Relaxed structures: P21/c ZrO2(11-1) on P-421m BaS3(001)

2 cells of ZrO2(11-1) on 2 of BaS3(001), with [101] along [100]; the film is strained by +4.9% and +1.1% in the plane and −1.9% along its normal. The learned potential PET-MAD placed the film on the substrate, for up to three pairs of terminations. DFT then relaxed up to 6 Å on each side of the interface, with the rest of the substrate held and the rest of the film rigid, and the same atoms of each slab alone.

The interface (20 Ba, 96 O, 60 S and 48 Zr atoms), relaxed in r2SCAN+rVV10:
224
Lattice="6.8689 0 0 0 13.7377 0 0 0 53.76" pbc="T T F"
S 5.651 2.229 6.987
S 1.2 4.654 7
S 5.651 9.098 6.987
S 1.2 11.523 7
S 6.857 3.437 8.164
S 6.857 10.306 8.164
Ba 6.864 0.014 8.854
Ba 3.431 3.442 8.852
Ba 6.864 6.883 8.854
Ba 3.431 10.311 8.852
S 3.437 0.001 9.723
S 3.437 6.87 9.723
S 2.197 1.24 10.825
S 4.675 5.627 10.822
S 2.197 8.108 10.825
S 4.675 12.496 10.822
S 5.623 2.189 11.088
S 1.236 4.675 11.084
S 5.623 9.058 11.088
S 1.236 11.544 11.084
S 6.867 3.432 12.203
S 6.867 10.301 12.203
Ba 0 0 13.063
Ba 3.434 3.434 13.063
Ba 0 6.869 13.063
Ba 3.434 10.303 13.063
S 3.434 0 13.927
S 3.434 6.869 13.927
S 2.204 1.231 15.049
S 4.665 5.638 15.049
S 2.204 8.1 15.049
S 4.665 12.507 15.049
S 5.638 2.204 15.24
S 1.231 4.665 15.24
S 5.638 9.072 15.24
S 1.231 11.534 15.24
S 0 3.434 16.363
S 0 10.303 16.363
Ba 0 0 17.227
Ba 3.434 3.434 17.227
Ba 0 6.869 17.227
Ba 3.434 10.303 17.227
S 3.434 0 18.09
S 3.434 6.869 18.09
S 2.204 1.231 19.213
S 4.665 5.638 19.213
S 2.204 8.1 19.213
S 4.665 12.507 19.213
S 5.638 2.204 19.404
S 1.231 4.665 19.404
S 5.638 9.072 19.404
S 1.231 11.534 19.404
S 0 3.434 20.527
S 0 10.303 20.527
Ba 0 0 21.39
Ba 3.434 3.434 21.39
Ba 0 6.869 21.39
Ba 3.434 10.303 21.39
S 3.44 0 22.199
S 3.44 6.811 22.188
S 2.193 1.243 23.299
S 2.236 8.102 23.253
S 4.657 5.597 23.379
S 4.63 12.503 23.378
S 5.567 9.15 23.522
S 5.59 2.249 23.661
S 1.399 4.552 23.757
S 1.374 11.37 23.89
S 0.043 3.387 24.793
S 6.731 10.265 24.807
Ba 0.019 6.942 25.152
Ba 0.005 13.694 25.379
Ba 3.91 3.6 26.046
S 3.187 0.229 26.287
Ba 3.103 10.491 26.745
S 2.841 6.69 26.765
S 4.629 7.647 27.137
S 1.928 1.564 27.254
S 1.392 7.887 27.647
S 4.738 13.409 27.607
O 4.721 4.128 28.674
O 1.483 11.058 28.722
O 4.413 10.167 29.185
O 1.049 3.271 29.331
O 6.635 13.408 29.508
O 3.165 6.552 29.71
Zr 6.534 11.088 29.701
Zr 3.045 4.182 29.791
O 6.665 8.949 29.787
Zr 4.668 8.03 29.923
Zr 1.261 1.152 29.952
O 3.295 2.041 29.955
O 6.124 6.383 30.002
O 2.66 13.261 30.137
Zr 4.629 0.441 30.204
Zr 6.291 4.284 30.248
Zr 1.217 7.315 30.221
Zr 2.894 11.155 30.331
O 6.083 1.946 30.701
O 2.648 8.884 30.734
O 1.354 5.262 30.886
O 4.853 12.103 30.874
O 4.352 4.349 31.262
O 0.872 11.202 31.252
O 1.445 1.486 31.93
O 4.898 8.354 31.911
O 4.386 0.667 32.34
O 0.935 7.559 32.335
O 6.543 4.018 32.444
O 3.104 10.926 32.482
Zr 6.343 1.669 32.793
Zr 2.913 8.516 32.804
Zr 1.192 5.421 33.039
O 3.162 6.409 32.981
Zr 4.647 12.306 33.047
O 6.611 13.279 32.972
Zr 4.512 4.804 33.243
Zr 1.077 11.68 33.241
O 2.546 3.825 33.3
O 5.985 10.697 33.328
Zr 2.814 1.739 33.472
Zr 6.25 8.625 33.472
O 6.021 6.233 33.805
O 2.581 13.126 33.815
O 4.785 2.71 33.93
O 1.358 9.577 33.931
O 0.832 1.863 34.338
O 4.266 8.732 34.338
O 1.382 5.855 35.033
O 4.816 12.724 35.033
O 4.281 5.006 35.445
O 0.847 11.875 35.445
O 3.057 1.494 35.566
O 6.491 8.363 35.566
Zr 6.259 5.971 35.901
Zr 2.825 12.84 35.901
O 6.521 3.883 36.072
O 3.087 10.752 36.072
Zr 4.562 2.939 36.155
Zr 1.128 9.807 36.155
Zr 1 2.255 36.321
Zr 4.435 9.124 36.321
O 5.909 1.309 36.407
O 2.474 8.178 36.407
Zr 2.736 6.092 36.575
Zr 6.17 12.961 36.575
O 2.502 3.701 36.91
O 5.937 10.57 36.91
O 1.281 0.183 37.031
O 4.715 7.052 37.031
O 0.744 6.204 37.444
O 4.179 13.073 37.444
O 4.729 3.327 38.139
O 1.294 10.196 38.139
O 0.759 2.478 38.551
O 4.193 9.347 38.551
O 2.969 5.835 38.672
O 6.404 12.704 38.672
Zr 2.737 3.443 39.007
Zr 6.172 10.312 39.007
O 2.999 1.355 39.178
O 6.434 8.224 39.178
Zr 1.04 0.411 39.261
Zr 4.475 7.279 39.261
Zr 0.913 6.596 39.427
Zr 4.347 13.465 39.427
O 5.821 5.65 39.513
O 2.387 12.518 39.513
Zr 6.083 3.564 39.681
Zr 2.648 10.433 39.681
O 5.849 1.173 40.016
O 2.415 8.042 40.016
O 1.193 4.524 40.137
O 4.627 11.393 40.137
O 4.091 3.676 40.55
O 0.657 10.545 40.55
O 1.207 0.799 41.245
O 4.641 7.668 41.245
O 0.671 6.819 41.657
O 4.106 13.688 41.657
O 6.327 3.276 41.762
O 2.893 10.145 41.762
Zr 6.093 0.919 42.101
Zr 2.659 7.788 42.101
Zr 0.953 4.721 42.347
O 2.921 5.716 42.26
Zr 4.387 11.59 42.347
O 6.355 12.585 42.26
O 2.31 3.116 42.608
Zr 4.273 4.114 42.556
O 5.744 9.985 42.608
Zr 0.838 10.983 42.556
Zr 2.576 1.013 42.769
Zr 6.01 7.881 42.769
O 5.799 5.467 43.128
O 2.365 12.336 43.128
O 4.547 1.995 43.261
O 1.113 8.864 43.261
O 0.58 1.217 43.671
O 4.014 8.086 43.671
O 1.171 5.159 44.315
O 4.606 12.027 44.315
O 4.033 4.258 44.732
O 0.599 11.127 44.732
O 2.854 0.662 44.8
O 6.288 7.531 44.8
Zr 6.048 5.26 45.349
Zr 2.613 12.129 45.349
Zr 4.251 2.225 45.352
Zr 0.817 9.094 45.352
Zr 0.824 1.482 45.624
O 6.208 3.142 45.637
Zr 4.259 8.351 45.624
O 2.773 10.011 45.637
O 5.621 0.662 45.816
O 2.187 7.53 45.816
Zr 2.37 5.457 45.867
Zr 5.804 12.326 45.867
O 2.411 2.768 46.218
O 5.846 9.637 46.218
O 4.423 6.347 46.256
O 0.989 13.216 46.256
O 0.634 5.411 46.77
O 4.068 12.28 46.77

The strained slab of P21/c ZrO2(11-1) alone (96 O and 48 Zr atoms), relaxed in r2SCAN+rVV10:
144
Lattice="6.8689 0 0 0 13.7377 0 0 0 32" pbc="T T F"
O 4.831 4.149 7.032
O 1.398 11.019 7.032
O 1.04 3.203 7.537
O 4.476 10.075 7.536
O 3.055 6.755 7.595
O 6.489 13.612 7.598
Zr 3.079 4.112 7.931
Zr 6.514 10.987 7.929
O 3.273 2.019 7.981
O 6.709 8.89 7.978
Zr 1.214 1.193 8.167
O 6.128 6.405 8.169
Zr 4.65 8.066 8.165
O 2.693 13.273 8.17
Zr 4.643 0.452 8.442
Zr 6.273 4.278 8.442
Zr 1.209 7.324 8.44
Zr 2.838 11.145 8.444
O 6.052 2.006 8.985
O 2.617 8.88 8.986
O 1.425 5.277 9.067
O 4.857 12.145 9.07
O 4.29 4.369 9.483
O 0.855 11.239 9.483
O 1.453 1.465 10.119
O 4.887 8.335 10.118
O 4.359 0.679 10.526
O 0.925 7.548 10.525
O 6.531 4.064 10.679
O 3.095 10.933 10.682
Zr 6.324 1.672 11.025
Zr 2.89 8.542 11.025
Zr 1.198 5.42 11.236
O 3.163 6.428 11.182
Zr 4.631 12.288 11.237
O 6.597 13.297 11.182
Zr 4.51 4.826 11.447
Zr 1.075 11.695 11.448
O 2.538 3.827 11.529
O 5.973 10.696 11.53
Zr 2.807 1.749 11.691
Zr 6.241 8.618 11.691
O 6.008 6.272 12.023
O 2.573 13.141 12.023
O 4.777 2.708 12.138
O 1.342 9.577 12.139
O 0.828 1.875 12.546
O 4.262 8.744 12.546
O 1.378 5.868 13.24
O 4.812 12.736 13.24
O 4.277 5.019 13.652
O 0.843 11.888 13.652
O 3.053 1.507 13.774
O 6.487 8.376 13.774
Zr 6.255 5.984 14.108
Zr 2.821 12.853 14.108
O 6.517 3.895 14.279
O 3.083 10.764 14.279
Zr 4.559 2.951 14.362
Zr 1.124 9.82 14.362
Zr 0.996 2.268 14.529
Zr 4.431 9.136 14.529
O 5.905 1.321 14.614
O 2.47 8.19 14.614
Zr 2.732 6.104 14.782
Zr 6.167 12.973 14.782
O 2.498 3.713 15.117
O 5.933 10.582 15.117
O 1.277 0.196 15.238
O 4.711 7.064 15.238
O 0.741 6.216 15.652
O 4.175 13.085 15.652
O 4.725 3.34 16.346
O 1.29 10.208 16.346
O 0.755 2.491 16.758
O 4.189 9.36 16.758
O 2.965 5.848 16.879
O 6.4 12.717 16.879
Zr 2.733 3.456 17.214
Zr 6.168 10.325 17.214
O 2.995 1.367 17.385
O 6.43 8.236 17.385
Zr 1.036 0.423 17.468
Zr 4.471 7.292 17.468
Zr 0.909 6.608 17.634
Zr 4.343 13.477 17.634
O 5.817 5.662 17.72
O 2.383 12.531 17.72
Zr 6.079 3.576 17.888
Zr 2.645 10.445 17.888
O 5.845 1.185 18.223
O 2.411 8.054 18.223
O 1.189 4.536 18.344
O 4.624 11.405 18.344
O 4.087 3.688 18.757
O 0.653 10.557 18.757
O 1.203 0.812 19.452
O 4.637 7.68 19.452
O 0.668 6.832 19.864
O 4.102 13.701 19.864
O 6.323 3.288 19.969
O 2.889 10.157 19.969
Zr 6.089 0.932 20.308
Zr 2.655 7.801 20.308
O 2.917 5.729 20.467
O 6.351 12.598 20.467
Zr 0.949 4.734 20.554
Zr 4.383 11.603 20.554
O 2.306 3.129 20.815
Zr 4.269 4.127 20.763
O 5.74 9.998 20.815
Zr 0.834 10.996 20.763
Zr 2.572 1.025 20.976
Zr 6.006 7.894 20.976
O 5.795 5.48 21.335
O 2.361 12.349 21.335
O 4.543 2.007 21.468
O 1.109 8.876 21.468
O 0.576 1.23 21.878
O 4.01 8.099 21.878
O 1.167 5.171 22.522
O 4.602 12.04 22.522
O 4.029 4.271 22.939
O 0.595 11.139 22.939
O 2.85 0.674 23.007
O 6.284 7.543 23.007
Zr 4.247 2.238 23.559
Zr 6.044 5.273 23.557
Zr 0.813 9.106 23.559
Zr 2.609 12.142 23.557
Zr 0.82 1.494 23.831
O 6.204 3.154 23.844
Zr 4.255 8.363 23.831
O 2.769 10.023 23.844
O 5.617 0.674 24.023
O 2.183 7.543 24.023
Zr 2.366 5.47 24.074
Zr 5.801 12.339 24.074
O 2.407 2.78 24.425
O 5.842 9.649 24.425
O 4.419 6.359 24.463
O 0.985 13.228 24.463
O 0.63 5.423 24.977
O 4.064 12.292 24.977
